Relaxed surfaces of Ca4Ir6O19 (I23)

Miller indices refer to the conventional cell with roughly a = 9.2 Å. A slab's termination, or an adsorbate's site, needn't be the most stable one. Unless it was free, the lattice is the bulk crystal's, which may come from another functional.

A (211) slab (24 Ca, 36 Ir and 114 O atoms, net moment 1 μB), relaxed in r2SCAN with the first 62 atoms held:
174
Lattice="12.8334 0 0 0 15.7177 0 0 0 26.1341" pbc="T T F"
O 1.87 5.802 11.004
O 1.87 13.66 11.004
Ca 6.417 5.988 11.215
Ca 6.417 13.847 11.215
O 12.576 7.242 11.858
O 12.576 15.101 11.858
O 4.613 2.003 11.994
O 4.124 7.112 12.008
O 8.71 7.112 12.008
O 4.613 9.862 11.994
O 4.124 14.97 12.008
O 8.71 14.97 12.008
Ir 10.681 6.997 12.089
Ir 10.681 14.856 12.089
O 0 4.492 12.275
O 0 12.351 12.275
O 8.477 2.003 12.439
O 8.477 9.862 12.439
Ir 3.208 0.862 12.699
Ir 1.056 6.101 12.722
Ir 3.208 8.721 12.699
Ir 1.056 13.96 12.722
O 2.127 2.437 12.938
O 2.127 10.296 12.938
O 10.964 2.857 13.086
O 10.964 10.715 13.086
O 10.347 5.476 13.222
O 10.347 13.335 13.222
Ca 6.417 2.994 13.332
O 6.417 5.239 13.332
Ca 6.417 10.852 13.332
O 6.417 13.098 13.332
O 2.486 5.056 13.519
O 1.803 7.676 13.539
O 2.486 12.915 13.519
O 1.803 15.535 13.539
O 10.773 0.237 13.688
O 10.773 8.096 13.688
Ir 11.778 4.377 13.941
Ir 11.778 12.236 13.941
Ir 9.625 1.758 13.965
Ir 9.625 9.616 13.965
O 4.29 0.562 14.263
O 4.29 8.421 14.263
O 0 5.987 14.389
Ca 4.583 5.988 14.391
Ca 8.25 5.988 14.391
O 0 13.845 14.389
Ca 4.583 13.847 14.391
Ca 8.25 13.847 14.391
Ir 2.153 3.482 14.575
Ir 2.153 11.34 14.575
O 8.286 0.562 14.708
O 0.257 3.182 14.729
O 4.124 3.367 14.656
O 8.71 3.367 14.656
O 8.286 8.421 14.708
O 0.257 11.041 14.729
O 4.124 11.226 14.656
O 8.71 11.226 14.656
Ca 0 0.749 14.919
Ca 0 8.607 14.919
O 4.325 12.041 6.754
O 3.322 4.225 6.902
O 6.108 4.639 8.092
O 8.982 12.581 8.106
O 11.079 14.846 8.201
Ir 4.288 4.292 8.298
O 10.456 4.403 8.422
O 11.544 6.827 8.441
Ir 4.7 12.071 8.419
Ca 12.678 4.836 8.457
O 6.111 10.567 8.476
O 6.375 2.029 8.595
O 2.001 6.947 8.75
O 1.77 15.348 8.795
O 6.166 13.077 8.928
Ir 9.888 6.091 9.005
Ir 9.713 14.018 8.995
Ir 7.424 3.591 9.087
O 3.465 13.261 9.227
O 8.628 15.515 9.243
O 8.962 7.673 9.277
Ir 7.622 11.695 9.362
O 4.504 0.204 9.501
O 3.829 2.967 9.54
O 4.493 8.192 9.475
O 3.852 10.869 9.57
Ca 12.703 0.562 9.721
O 0.001 2.932 9.681
O 8.22 5.255 9.669
O 8.895 10.359 9.748
O 8.782 2.485 9.781
O 4.369 5.548 9.779
Ca 0.042 8.327 9.77
O 0.005 10.444 9.928
Ir 2.975 14.955 10.063
Ir 5.328 1.751 10.203
Ir 3.16 7.031 10.164
Ir 5.351 9.699 10.219
O 8.433 13.081 10.329
O 10.849 13.687 10.508
O 6.332 3.443 10.656
O 10.777 5.667 10.661
O 6.718 8.464 10.746
Ca 10.847 3.278 10.764
Ir 8.62 8.752 10.829
Ca 11.05 11.174 10.8
Ca 1.776 11.277 10.776
O 6.66 0.601 10.947
O 10.568 0.784 10.922
Ir 8.568 0.862 10.855
Ca 1.834 3.348 10.92
O 2.26 8.582 10.946
O 6.415 11.234 10.854
O 2.255 0.844 10.992
O 10.585 8.655 11.015
O 6.122 1.993 15.547
O 10.865 4.68 15.592
O 10.681 9.572 15.629
O 2.248 1.801 15.67
O 10.566 1.831 15.705
O 2.239 9.677 15.668
O 6.145 9.856 15.708
O 10.892 12.414 15.7
Ir 4.248 1.765 15.796
Ir 4.189 9.572 15.81
O 6.359 6.916 16.035
O 6.507 14.929 16.02
O 2.049 4.617 16.196
O 1.932 12.444 16.2
Ir 7.454 0.987 16.441
Ir 7.414 8.558 16.405
Ir 9.672 3.447 16.469
Ir 9.848 11.062 16.601
O 8.729 5.112 16.767
O 4.063 0.11 16.897
Ca 12.644 5.194 16.875
O 3.92 7.905 16.862
Ca 12.728 13.599 16.935
O 12.821 0.1 16.978
O 12.76 7.504 17.016
O 8.132 2.604 17.125
O 8.875 7.518 17.128
O 8.288 10.075 17.154
O 4.675 13.112 17.205
O 4.015 2.887 17.298
O 4.191 10.697 17.365
O 8.838 0.152 17.534
Ca 6.413 11.43 17.547
Ir 5.289 6.744 17.676
O 8.842 12.26 17.725
Ir 3.014 12.357 17.732
Ir 5.522 14.867 17.675
Ca 1.997 0.508 17.754
Ca 10.999 0.915 17.809
Ca 1.96 7.369 17.848
Ca 10.891 8.347 17.799
O 10.873 3.324 17.874
O 6.35 0.826 18.029
Ir 2.636 4.041 17.958
O 3.877 5.587 18.046
O 6.344 8.363 18.012
O 10.976 10.61 17.956
Ir 8.903 14.069 18.032
O 2.041 13.983 18.084
O 10.728 14.246 18.128
Ir 8.419 6.05 18.337
O 6.992 13.769 18.313
O 1.343 5.321 18.554
O 1.81 2.646 18.718
O 6.677 5.748 18.685
O 2.511 11.514 19.149
O 9.695 6.694 19.387

A (201) slab (24 Ca, 36 Ir and 114 O atoms, net moment 0.8 μB), relaxed in r2SCAN:
174
Lattice="9.0746 0 0 0 20.2914 0 0 0 28.6446" pbc="T T F"
O 0.003 7.318 7.086
O 0.06 1.303 7.904
O 7.154 2.99 8.164
O 4.444 2.715 8.272
O 1.8 3.187 8.376
Ir 9.005 3.177 8.434
Ir 0.153 6.673 8.664
O 0.079 18.975 8.864
O 7.33 16.627 9.039
Ir 5.956 1.871 9.121
O 1.368 16.688 9.075
Ir 2.992 1.985 9.247
O 8.788 4.945 9.284
Ca 1.421 11.045 9.413
O 3.172 12.51 9.386
O 1.641 7.274 9.505
O 6.027 12.207 9.535
Ca 7.342 14.129 9.512
O 7.025 0.392 9.627
Ir 8.979 0.442 9.613
O 7.687 7.121 9.657
O 0.022 12.699 9.729
O 1.856 0.516 9.797
O 4.438 0.726 9.767
O 4.956 14.692 9.814
Ir 8.839 17.275 9.767
Ca 2.704 18.648 9.786
O 8.934 2.37 10.169
Ca 1.619 14.301 10.246
O 4.719 7.749 10.284
O 2.835 9.55 10.482
Ir 4.63 12.957 10.493
O 6.005 3.006 10.609
O 0.15 9.382 10.579
O 6.576 9.581 10.602
Ir 4.712 9.61 10.832
O 8.846 15.591 10.815
O 2.925 2.961 10.852
O 4.724 5.2 11.047
Ca 5.689 16.486 11.141
O 1.01 18.059 11.179
O 7.589 18.111 11.18
Ir 1.637 8.187 11.271
Ir 7.758 8.188 11.268
Ca 7.72 11.597 11.336
O 4.24 18.16 11.302
O 8.895 0.256 11.546
Ca 7.636 4.761 11.513
O 4.554 11.332 11.652
O 6.2 13.424 11.728
O 3.154 13.486 11.685
Ca 5.632 19.922 11.707
Ir 4.525 3.46 11.834
O 0.164 7.015 11.88
O 2.749 6.813 12.036
Ir 4.676 6.837 11.962
O 6.613 6.801 12.022
O 8.994 13.597 12.381
Ir 8.871 18.84 12.445
O 4.658 1.674 12.527
Ca 1.115 2.175 12.51
O 4.638 8.779 12.543
O 1.881 15.585 12.617
Ir 9.014 15.492 12.784
O 1.649 9.181 12.903
O 4.532 15.383 12.934
O 7.098 15.678 12.879
O 7.639 9.024 12.995
O 0.001 4.021 13.102
O 5.914 4.043 13.163
O 3.298 4.177 13.203
O 9.068 11.211 13.231
Ca 3.018 17.677 13.217
O 1.415 19.485 13.356
Ir 3.035 14.208 13.453
Ir 6.012 14.203 13.529
O 7.365 19.471 13.495
O 9.025 17.281 13.554
Ca 1.386 5.72 13.728
Ca 3.286 10.812 13.746
O 4.742 6.536 13.886
O 4.55 19.696 13.956
Ir 0.107 9.506 14.086
O 1.92 12.765 14.063
O 4.513 13.045 14.087
Ir 0.005 12.903 14.194
O 2.577 1.428 14.316
O 7.137 12.796 14.275
Ir 4.519 1.344 14.43
Ir 4.632 4.722 14.532
O 9.033 1.2 14.554
O 6.438 1.471 14.574
O 0.204 7.689 14.735
O 0.011 14.842 14.653
Ca 7.82 3.416 14.878
Ca 5.948 8.49 14.875
Ir 1.457 0.031 15.082
O 4.514 17.244 15.072
Ir 7.561 0.038 15.194
O 2.843 15.053 15.155
O 5.996 15.064 15.237
O 4.498 3.025 15.402
O 7.854 10.066 15.423
O 1.403 10.171 15.446
O 4.568 10.192 15.501
Ca 7.561 16.867 15.488
O 3.098 5.217 15.621
O 6.183 5.037 15.708
O 2.558 18.818 15.656
O 9.06 19.137 15.687
Ir 4.473 19.037 15.823
O 6.405 18.95 16.007
O 0.106 5.435 16.072
Ca 5.715 12.017 16.082
O 0.135 12.562 16.095
O 4.413 0.64 16.23
Ir 4.369 15.68 16.179
O 2.08 7.416 16.604
O 7.291 7.398 16.578
O 4.708 7.205 16.744
Ir 0.144 7.381 16.656
Ir 0.032 10.771 16.78
O 1.656 0.759 16.889
O 7.678 0.724 16.972
O 0.033 2.871 16.974
Ca 1.118 14.639 16.951
Ca 3.148 9.425 17.092
O 4.495 13.992 17.084
Ca 3.185 2.572 17.322
Ir 6.181 6.024 17.344
Ir 3.228 6.026 17.354
O 8.812 16.395 17.364
O 5.642 16.502 17.422
O 3.024 16.385 17.46
Ca 1.222 18.049 17.494
O 0.192 9.02 17.562
Ir 0.185 4.599 17.783
O 7.528 11.265 17.803
O 4.276 18.905 17.757
O 2.048 4.63 18.015
O 4.696 4.832 18.041
O 1.536 11.2 17.977
Ir 0.103 1.248 18.144
O 7.379 4.654 18.119
O 0.185 6.461 18.328
O 4.513 11.865 18.445
Ca 6.167 20.131 18.447
Ir 4.32 17.229 18.8
O 0.421 19.814 18.833
O 4.581 1.479 18.917
O 9.054 13.479 18.851
O 2.551 13.795 18.946
O 6.473 13.772 18.925
Ca 7.252 15.999 18.889
O 3.17 7.105 18.963
Ir 4.502 13.779 19.008
O 1.519 1.991 19.085
O 6.204 6.927 19.113
Ca 2.824 0.06 19.221
Ca 5.977 3.145 19.191
O 7.741 1.706 19.263
O 4.331 9.275 19.309
Ir 7.579 12.266 19.39
Ir 1.48 12.319 19.472
O 5.893 17.936 19.584
O 2.861 17.99 19.628
O 4.607 15.551 19.705
Ir 4.718 7.54 19.95
Ir 4.52 11.04 20.174
O 6.392 11.07 20.277
O 9.043 11.485 20.315
O 2.663 11.179 20.429
O 4.592 12.912 20.724
O 4.556 6.906 21.53

A (210) slab (24 Ca, 36 Ir and 114 O atoms, net moment 0.3 μB), relaxed in r2SCAN with the first 95 atoms held:
174
Lattice="9.0746 0 0 0 20.2914 0 0 0 29.9327" pbc="T T F"
O 4.537 15.654 11.816
O 1.576 8.39 11.862
O 1.94 15.486 12.048
Ir 0 15.565 11.994
Ir 4.537 18.956 12.02
Ca 1.297 1.739 12.108
O 4.537 8.988 12.109
O 7.135 15.57 12.09
O 9.028 13.662 12.277
Ca 3.241 6.667 12.398
O 0 0 12.688
O 3.243 0 12.688
O 5.832 0 12.688
Ir 1.493 10.146 12.688
Ir 7.582 10.146 12.688
Ca 3.241 13.624 12.978
O 9.028 6.63 13.099
O 7.135 4.721 13.286
O 1.94 4.805 13.328
O 4.537 11.303 13.267
Ca 1.297 18.552 13.268
Ir 4.537 1.335 13.356
Ir 0 4.726 13.382
O 1.576 11.902 13.514
O 4.537 4.637 13.559
O 7.498 11.86 13.597
O 0.047 16.481 13.687
O 4.584 18.014 13.718
O 2.961 2.344 13.808
O 0 9.567 13.846
O 6.114 2.302 13.891
Ir 4.537 9.478 14.023
Ir 0 12.869 14.049
O 0 2.901 14.138
O 6.477 9.399 14.077
O 2.597 9.483 14.119
Ca 5.834 15.943 14.137
O 4.49 7.574 14.306
Ca 7.778 0.58 14.427
Ir 3.044 4.058 14.717
Ir 6.03 4.058 14.717
O 1.294 14.204 14.717
O 4.537 14.204 14.717
O 7.78 14.204 14.717
Ca 7.778 7.537 15.007
O 4.49 0.542 15.128
O 0 5.216 15.296
Ca 5.834 12.465 15.297
O 2.597 18.925 15.315
Ir 0 15.539 15.385
Ir 4.537 18.93 15.411
O 6.477 19.009 15.357
O 6.114 5.814 15.543
O 2.961 5.772 15.627
O 0 18.841 15.589
O 4.584 10.394 15.716
O 0.047 11.927 15.747
O 7.498 16.548 15.837
O 4.537 3.479 15.875
O 1.576 16.506 15.921
O 1.94 3.311 16.106
Ir 0 3.391 16.052
O 7.135 3.395 16.148
Ir 4.537 6.781 16.079
Ca 1.297 9.856 16.166
O 4.537 17.105 16.167
O 9.028 1.487 16.335
Ca 3.241 14.784 16.457
O 0 8.117 16.746
O 3.243 8.117 16.746
O 5.832 8.117 16.746
Ir 1.493 18.262 16.746
Ir 7.582 18.262 16.746
Ca 3.241 1.449 17.036
O 9.028 14.746 17.157
Ca 1.297 6.377 17.326
O 7.135 12.838 17.344
O 4.537 19.42 17.325
Ir 4.537 9.452 17.414
Ir 0 12.843 17.44
O 1.94 12.922 17.386
O 4.537 12.754 17.618
O 1.576 20.018 17.572
O 0.047 4.307 17.745
O 7.498 19.976 17.656
O 4.584 5.839 17.776
O 6.114 10.419 17.95
O 2.961 10.461 17.866
O 0 17.683 17.904
Ir 0 0.694 18.108
O 6.477 17.515 18.135
Ir 4.537 17.595 18.082
Ca 5.834 3.769 18.196
O 0 11.017 18.196
O 2.597 17.599 18.177
O 2.782 10.3 7.469
O 3.567 13.107 7.637
O 0.083 16.157 7.636
Ir 4.084 11.179 8.199
Ca 1.311 14.149 8.305
O 5.75 12.126 8.402
O 0.319 12.409 8.979
O 8.942 18.792 9.123
Ir 4.539 13.421 9.228
Ir 9.057 17.011 9.193
O 7.189 16.818 9.317
O 1.859 16.867 9.344
Ca 1.206 10.531 9.396
O 4.685 9.976 9.541
O 4.53 16.731 9.534
O 0.17 8.514 9.638
O 6.104 14.387 9.79
O 3.048 14.541 9.763
O 7.711 6.51 9.882
O 7.289 3.88 10.052
O 9.065 15.168 10.087
Ca 5.785 7.865 10.349
Ca 7.812 12.764 10.376
Ir 6.01 16.167 10.606
Ir 8.522 5.002 10.677
Ir 3.042 16.251 10.662
O 1.173 6.008 10.825
O 4.7 6.154 10.937
O 4.456 12.708 11.013
Ir 0.023 7.481 11.089
Ca 7.795 19.347 11.141
O 2.636 10.79 11.252
O 6.478 10.861 11.265
O 0.002 17.385 11.264
Ir 4.556 10.798 11.361
O 6.057 17.952 11.389
Ca 5.492 4.23 11.456
O 9.067 10.714 11.534
O 2.987 17.986 11.467
O 4.483 2.164 11.706
O 0.239 3.602 11.683
O 7.545 8.401 11.807
Ca 6.978 15.283 18.15
O 4.585 15.777 18.217
Ca 7.724 8.65 18.435
O 4.505 2.051 18.769
Ir 3.029 12.098 18.751
O 7.731 1.934 18.931
Ir 5.996 12.213 18.864
Ca 5.761 0.232 19.011
O 1.286 1.998 18.955
O 4.412 8.652 19.164
O 2.541 6.551 19.334
O 9.048 13.124 19.346
Ir 8.99 3.406 19.417
Ir 4.44 6.757 19.506
O 6.409 6.975 19.541
O 8.965 6.627 19.577
O 6.063 13.853 19.623
O 4.653 18.533 19.607
O 4.459 11.568 19.972
O 7.44 4.284 20.139
Ir 9.006 11.257 20.06
O 4.531 4.89 20.161
O 1.85 11.444 20.207
O 7.17 11.542 20.245
Ca 3.081 2.957 20.259
O 1.23 4.425 20.39
O 8.83 9.495 20.398
Ir 7.443 6.016 20.805
Ir 1.309 6.398 20.88
Ca 3.336 9.588 20.859
O 1.639 8.113 21.29
O 4.355 7.247 21.361
Ir 4.319 5.205 22.057
O 8.787 6.255 22.057
O 6.148 5.515 22.194
O 2.532 5.714 22.233
O 4.065 3.435 22.341
